Relaxed structures: Fd-3m LaRu2(111) on Fm-3m Au(111)

4 cells of LaRu2(111) on 13 of Au(111), with [01-1] along [3-41]; the film is strained by −3.2% and −3.2% in the plane and +5.7% along its normal. The learned potential PET-MAD placed the film on the substrate, for up to three pairs of terminations. DFT then relaxed up to 6 Å on each side of the interface, with the rest of the substrate held and the rest of the film rigid, and the same atoms of each slab alone.

The interface (65 Au, 24 La and 48 Ru atoms), relaxed in r2SCAN+rVV10:
137
Lattice="-2.9074 10.0714 0 -7.2684 -7.5535 0 0 0 38.4" pbc="T T F"
Au -7.267 -5.878 6.779
Au -5.813 -3.36 6.779
Au -7.267 -0.842 6.779
Au -4.359 -0.842 6.779
Au -1.452 -0.842 6.779
Au -8.721 1.676 6.779
Au -5.813 1.676 6.779
Au -2.906 1.676 6.779
Au -7.267 4.194 6.779
Au -4.359 4.194 6.779
Au -1.452 4.194 6.779
Au -5.813 6.711 6.779
Au -2.906 6.711 6.779
Au -5.814 -5.04 9.207
Au -7.268 -2.522 9.207
Au -4.361 -2.522 9.207
Au -8.722 -0.004 9.207
Au -5.814 -0.004 9.207
Au -2.907 -0.004 9.207
Au -7.268 2.514 9.207
Au -4.361 2.514 9.207
Au -1.454 2.514 9.207
Au -5.814 5.032 9.207
Au -2.907 5.032 9.207
Au -4.361 7.549 9.207
Au -2.907 10.067 9.207
Au -7.268 -4.196 11.578
Au -4.361 -4.196 11.578
Au -8.722 -1.679 11.578
Au -5.815 -1.679 11.578
Au -2.907 -1.679 11.578
Au -7.268 0.839 11.578
Au -4.361 0.839 11.578
Au -1.454 0.839 11.578
Au -8.722 3.357 11.578
Au -5.815 3.357 11.578
Au -2.907 3.357 11.578
Au -4.361 5.875 11.578
Au -2.907 8.393 11.578
Au -4.429 -0.901 13.89
Au -7.274 -0.749 13.883
Au -5.704 1.657 13.897
Au -4.294 4.212 13.912
Au -5.81 6.672 13.913
Au -2.929 6.766 13.911
Au -7.256 -5.878 14.029
Au -5.849 -3.393 14.009
Au -1.469 -0.804 13.954
Au -8.694 1.738 14.001
Au -2.84 1.657 14.009
Au -7.269 4.168 13.956
Au -1.396 4.207 13.954
Au -4.371 -2.801 16.302
Au -7.07 -1.963 16.318
Au -3.487 -0.092 16.321
Au -8.948 0.179 16.302
Au -6.885 2.129 16.314
Au -4.063 2.668 16.304
Au -5.793 4.872 16.333
Au -2.738 5.143 16.324
Au -4.511 7.656 16.33
Au -5.645 -5.61 16.546
Au -1.011 2.963 16.549
Au -0.612 0.16 16.573
Au -5.821 0.031 18.041
Ru -3.356 -1.613 18.611
Ru -8.438 -1.298 18.611
Ru -5.632 2.966 18.611
Ru -7.254 -5.861 18.804
La -6.022 -3.319 18.848
La -4.331 5.895 18.832
La -2.827 1.476 18.854
La -8.59 1.87 18.85
Ru -1.981 -1.577 20.539
Ru -4.7 -0.911 20.529
Ru -7.172 -0.472 20.517
Ru -5.565 1.448 20.531
Ru -6.322 4.171 20.517
Ru -1.841 5.056 20.55
Ru -3.762 -3.492 20.84
Ru -5.739 -5.595 20.915
Ru -0.527 0.236 20.914
Ru -1.013 2.87 20.863
Ru -3.796 3.505 20.872
Ru -2.581 7.564 20.853
La -6.481 -2.871 22.409
La -2.987 0.889 22.43
La -7.977 2.038 22.414
La -4.356 5.9 22.498
Ru -5.822 0.024 23.062
Ru -2.175 3.745 23.157
Ru -7.326 5.073 23.153
Ru -3.611 8.846 23.15
La -7.275 -5.864 23.733
La -3.619 -2.033 23.666
La -8.69 -0.864 23.667
La -5.138 2.956 23.665
Ru -5.449 -3.964 25.427
Ru -7.993 -3.335 25.426
Ru -6.175 -1.446 25.427
Ru -1.815 -0.187 25.427
Ru -4.359 0.442 25.426
Ru -6.903 1.072 25.427
Ru -9.447 1.701 25.426
Ru -2.541 2.331 25.427
Ru -7.629 3.59 25.427
Ru -3.269 4.848 25.427
Ru -5.812 5.477 25.426
Ru -3.995 7.367 25.427
La -7.268 -5.855 27.161
La -3.633 -2.078 27.161
La -8.721 -0.819 27.161
La -5.087 2.958 27.161
Ru -6.539 -2.917 27.809
Ru -2.905 0.859 27.809
Ru -7.993 2.118 27.809
Ru -4.359 5.895 27.809
La -5.815 0.018 28.302
La -2.18 3.794 28.302
La -7.268 5.053 28.302
La -3.634 8.83 28.302
Ru -6.903 -4.384 30.084
Ru -5.062 -2.495 30.087
Ru -7.638 -1.858 30.085
Ru -3.269 -0.608 30.084
Ru -8.357 0.651 30.084
Ru -1.428 1.282 30.087
Ru -4.004 1.918 30.085
Ru -6.516 2.541 30.087
Ru -9.091 3.177 30.085
Ru -4.722 4.428 30.084
Ru -2.881 6.318 30.087
Ru -5.457 6.954 30.085
La -5.827 0.016 31.664
La -2.192 3.793 31.664
La -7.28 5.052 31.664
La -3.646 8.829 31.664

The strained slab of Fd-3m LaRu2(111) alone (24 La and 48 Ru atoms), relaxed in r2SCAN+rVV10:
72
Lattice="-2.9074 10.0714 0 -7.2684 -7.5535 0 0 0 25.92" pbc="T T F"
Ru -7.274 -5.894 6.545
Ru -3.643 -2.118 6.546
Ru -8.726 -0.855 6.545
Ru -5.091 2.917 6.546
La -6.54 -2.94 6.555
La -2.908 0.836 6.554
La -7.996 2.095 6.554
La -4.362 5.871 6.556
Ru -5.72 -5.428 8.372
Ru -4.016 -3.666 8.388
Ru -2.087 -1.65 8.373
Ru -4.784 -0.981 8.378
Ru -7.173 -0.392 8.374
Ru -0.383 0.111 8.387
Ru -5.471 1.37 8.389
Ru -1.15 2.797 8.374
Ru -3.538 3.386 8.373
Ru -6.239 4.053 8.375
Ru -1.835 5.148 8.387
Ru -2.605 7.831 8.375
La -6.527 -2.924 10.152
La -2.894 0.856 10.152
La -7.985 2.111 10.152
La -4.349 5.889 10.151
Ru -5.809 0.004 10.82
Ru -2.175 3.781 10.819
Ru -7.262 5.041 10.819
Ru -3.627 8.817 10.819
La -7.26 -5.868 11.351
La -3.625 -2.09 11.351
La -8.714 -0.835 11.351
La -5.082 2.944 11.351
Ru -5.447 -3.983 13.136
Ru -7.991 -3.354 13.135
Ru -6.173 -1.465 13.136
Ru -1.813 -0.206 13.136
Ru -4.357 0.423 13.135
Ru -6.901 1.053 13.136
Ru -9.444 1.682 13.135
Ru -2.539 2.312 13.136
Ru -7.627 3.571 13.136
Ru -3.267 4.83 13.136
Ru -5.81 5.459 13.135
Ru -3.993 7.348 13.136
La -7.265 -5.873 14.87
La -3.631 -2.097 14.87
La -8.719 -0.838 14.87
La -5.085 2.939 14.87
Ru -6.537 -2.936 15.518
Ru -2.903 0.841 15.518
Ru -7.991 2.1 15.518
Ru -4.356 5.876 15.518
La -5.812 -0.001 16.011
La -2.178 3.776 16.011
La -7.266 5.034 16.011
La -3.632 8.811 16.011
Ru -6.901 -4.403 17.793
Ru -5.06 -2.514 17.796
Ru -7.636 -1.877 17.795
Ru -3.267 -0.626 17.793
Ru -8.354 0.632 17.793
Ru -1.425 1.263 17.796
Ru -4.001 1.9 17.795
Ru -6.513 2.522 17.796
Ru -9.089 3.158 17.795
Ru -4.72 4.409 17.793
Ru -2.879 6.299 17.796
Ru -5.455 6.935 17.795
La -5.824 -0.002 19.373
La -2.19 3.774 19.373
La -7.278 5.033 19.373
La -3.644 8.81 19.373

The interface (65 Au, 24 La and 48 Ru atoms), relaxed in r2SCAN+rVV10:
137
Lattice="-2.9074 10.0714 0 -7.2684 -7.5535 0 0 0 38.4" pbc="T T F"
Au -7.267 -5.878 6.561
Au -5.813 -3.36 6.561
Au -7.267 -0.842 6.561
Au -4.359 -0.842 6.561
Au -1.452 -0.842 6.561
Au -8.721 1.676 6.561
Au -5.813 1.676 6.561
Au -2.906 1.676 6.561
Au -7.267 4.194 6.561
Au -4.359 4.194 6.561
Au -1.452 4.194 6.561
Au -5.813 6.711 6.561
Au -2.906 6.711 6.561
Au -5.814 -5.04 8.989
Au -7.268 -2.522 8.989
Au -4.361 -2.522 8.989
Au -8.722 -0.004 8.989
Au -5.814 -0.004 8.989
Au -2.907 -0.004 8.989
Au -7.268 2.514 8.989
Au -4.361 2.514 8.989
Au -1.454 2.514 8.989
Au -5.814 5.032 8.989
Au -2.907 5.032 8.989
Au -4.361 7.549 8.989
Au -2.907 10.067 8.989
Au -7.268 -4.196 11.36
Au -4.361 -4.196 11.36
Au -8.722 -1.679 11.36
Au -5.815 -1.679 11.36
Au -2.907 -1.679 11.36
Au -7.268 0.839 11.36
Au -4.361 0.839 11.36
Au -1.454 0.839 11.36
Au -8.722 3.357 11.36
Au -5.815 3.357 11.36
Au -2.907 3.357 11.36
Au -4.361 5.875 11.36
Au -2.907 8.393 11.36
Au -7.261 -5.859 13.688
Au -5.814 -3.363 13.747
Au -7.253 -0.842 13.688
Au -4.363 -0.843 13.733
Au -1.435 -0.825 13.715
Au -8.714 1.679 13.719
Au -5.814 1.721 13.724
Au -2.943 1.67 13.707
Au -7.277 4.206 13.739
Au -4.325 4.178 13.718
Au -1.442 4.223 13.729
Au -5.824 6.732 13.683
Au -2.923 6.714 13.722
Au -1.474 2.5 16.015
Au -5.718 5.088 16.014
Au -7.229 -7.485 16.143
Au -8.675 -0.024 16.093
Au -2.863 0.021 16.14
Au -5.81 0.085 16.08
Au -7.195 -2.468 16.209
Au -4.343 -2.542 16.202
Au -7.281 2.533 16.19
Au -2.873 5.083 16.223
Au -4.37 7.601 16.153
Au -5.825 -5.002 16.275
Au -4.353 2.557 16.38
La -4.456 -0.56 18.769
La -1.375 3.74 18.761
La -6.635 4.298 18.758
La -2.722 8.364 18.756
Ru -6.083 -4.738 20.564
Ru -4.013 -3.09 20.58
Ru -6.534 -2.231 20.575
Ru -2.151 -1.178 20.623
Ru -7.224 0.202 20.571
Ru -0.436 0.958 20.55
Ru -2.867 1.461 20.596
Ru -5.473 1.96 20.561
Ru -8.242 2.579 20.619
Ru -3.91 3.934 20.556
Ru -1.888 6.004 20.627
Ru -4.487 6.304 20.578
La -4.725 -0.486 22.293
La -1.255 3.436 22.285
La -6.395 4.508 22.278
La -2.661 8.36 22.302
Ru -5.576 -3.394 22.905
Ru -1.894 0.467 22.893
Ru -7.001 1.558 22.9
Ru -3.492 5.449 22.893
La -6.325 -6.313 23.551
La -2.66 -2.567 23.558
La -7.729 -1.279 23.555
La -4.127 2.497 23.551
Ru -4.47 -4.432 25.25
Ru -0.836 -0.655 25.25
Ru -5.924 0.604 25.25
Ru -2.29 4.381 25.25
Ru -7.013 -3.802 25.251
Ru -5.197 -1.913 25.251
Ru -3.379 -0.026 25.251
Ru -8.467 1.233 25.251
Ru -1.563 1.863 25.251
Ru -6.651 3.122 25.251
Ru -4.833 5.01 25.251
Ru -3.016 6.899 25.251
La -6.29 -6.32 27.046
La -2.656 -2.544 27.046
La -7.744 -1.285 27.046
La -4.11 2.492 27.046
Ru -4.836 -0.448 27.504
Ru -1.202 3.329 27.504
Ru -6.289 4.588 27.504
Ru -2.655 8.365 27.504
La -5.562 -3.38 28.211
La -1.928 0.396 28.211
La -7.016 1.655 28.211
La -3.382 5.432 28.211
Ru -7.426 -5.228 29.912
Ru -8.126 -2.827 29.917
Ru -3.792 -1.451 29.912
Ru -6.21 -0.839 29.915
Ru -8.88 -0.192 29.912
Ru -4.491 0.95 29.917
Ru -9.579 2.209 29.917
Ru -2.575 2.937 29.915
Ru -5.245 3.585 29.912
Ru -7.663 4.196 29.915
Ru -5.945 5.986 29.917
Ru -4.029 7.973 29.915
Ru -6.268 -6.329 31.798
La -5.559 -3.383 31.833
Ru -2.634 -2.553 31.798
Ru -7.722 -1.294 31.798
La -1.925 0.394 31.833
La -7.013 1.653 31.833
Ru -4.088 2.483 31.798
La -3.379 5.43 31.833

The strained slab of Fd-3m LaRu2(111) alone (24 La and 48 Ru atoms), relaxed in r2SCAN+rVV10:
72
Lattice="-2.9074 10.0714 0 -7.2684 -7.5535 0 0 0 25.92" pbc="T T F"
La -5.081 -0.454 6.463
La -1.411 3.302 6.464
La -6.487 4.59 6.463
La -2.883 8.372 6.463
Ru -5.952 -4.842 8.082
Ru -4.04 -2.927 8.071
Ru -6.666 -2.402 8.096
Ru -2.339 -1.059 8.082
Ru -7.428 0.197 8.082
Ru -0.399 0.845 8.078
Ru -3.029 1.374 8.089
Ru -5.491 2.11 8.078
Ru -8.104 2.644 8.088
Ru -3.774 3.971 8.082
Ru -1.86 5.881 8.072
Ru -4.475 6.424 8.094
La -4.84 -0.457 9.874
La -1.202 3.318 9.875
La -6.288 4.58 9.874
La -2.657 8.357 9.874
Ru -5.557 -3.386 10.416
Ru -1.925 0.391 10.415
Ru -7.012 1.652 10.415
Ru -3.374 5.427 10.416
La -6.291 -6.325 11.101
La -2.658 -2.548 11.101
La -7.745 -1.288 11.101
La -4.11 2.488 11.101
Ru -4.471 -4.427 12.786
Ru -7.014 -3.798 12.787
Ru -5.198 -1.909 12.787
Ru -0.837 -0.651 12.786
Ru -3.38 -0.021 12.787
Ru -5.925 0.608 12.786
Ru -8.468 1.238 12.787
Ru -1.563 1.868 12.787
Ru -6.651 3.127 12.787
Ru -2.291 4.385 12.786
Ru -4.834 5.015 12.787
Ru -3.017 6.904 12.787
La -6.291 -6.316 14.581
La -2.657 -2.539 14.581
La -7.745 -1.28 14.581
La -4.111 2.496 14.581
Ru -4.837 -0.443 15.04
Ru -1.202 3.333 15.04
Ru -6.29 4.592 15.04
Ru -2.656 8.369 15.04
La -5.563 -3.376 15.747
La -1.929 0.401 15.747
La -7.017 1.66 15.747
La -3.383 5.436 15.747
Ru -7.427 -5.223 17.448
Ru -3.792 -1.446 17.448
Ru -8.88 -0.187 17.448
Ru -5.246 3.589 17.448
Ru -8.126 -2.822 17.453
Ru -6.21 -0.835 17.451
Ru -4.492 0.955 17.453
Ru -9.58 2.213 17.453
Ru -2.576 2.942 17.451
Ru -7.664 4.201 17.451
Ru -5.946 5.99 17.453
Ru -4.03 7.977 17.451
Ru -6.269 -6.325 19.334
Ru -2.635 -2.548 19.334
Ru -7.723 -1.289 19.334
Ru -4.088 2.487 19.334
La -5.56 -3.378 19.369
La -1.926 0.398 19.369
La -7.014 1.657 19.369
La -3.379 5.434 19.369
